Computed properties of CsRb4Ca2As3 (I4/mmm)

CsRb4Ca2As3 was derived from Rb5Ca2As3 (I4/mmm; itself a randomly generated crystal) by replacing 20% of the Rb by Cs in an ordered pattern.

The DFT code relaxed the cell in PBE, with the DFT code's soft PAW datasets, plane waves to 420 eV, Gaussian smearing of 0.02 eV. A copy was also relaxed with the machine-learned potential PET-MAD-S 1.6+D3(BJ).

Computing times, on virtual CPUs of a shared Intel Xeon (Granite Rapids) server
Method | k-points | One run
PBE | 5×5×5 | 41 s on 1 CPU
PET-MAD-S 1.6+D3(BJ) | n/a | under 1 s on 1 CPU
One run is the wall time to compute the 10-atom cell from scratch, at fixed geometry with those k-points, plus any analysis of its bands, orbitals and charges, which differs between methods.

The crystal is tetragonal (I4/mmm). Its primitive cell in extended XYZ format, in Å:
10
Lattice="0 -5.4543 0 -5.4543 0 0 2.7272 -2.7272 -12.7406" pbc="T T T"
Ca 0 -2.727 -6.37
Ca -2.727 -5.454 -6.37
As 0 0 0
As -2.727 -2.727 -4.977
As 0 -5.454 -7.763
Cs -2.727 -2.727 0
Rb 0 -2.727 -2.572
Rb -2.727 -5.454 -2.572
Rb 0 -2.727 -10.169
Rb -2.727 -5.454 -10.169

Method | Formation energy (eV/atom) | Volume per atom (Å³) | Bulk modulus (GPa)
PBE | −0.541 | 37.90 | 18
PET-MAD-S 1.6+D3(BJ) | −0.744 | 35.80 | 23

It has no band gap in PBE.

At 0 K, PBE finds no imaginary vibration at the zone centre.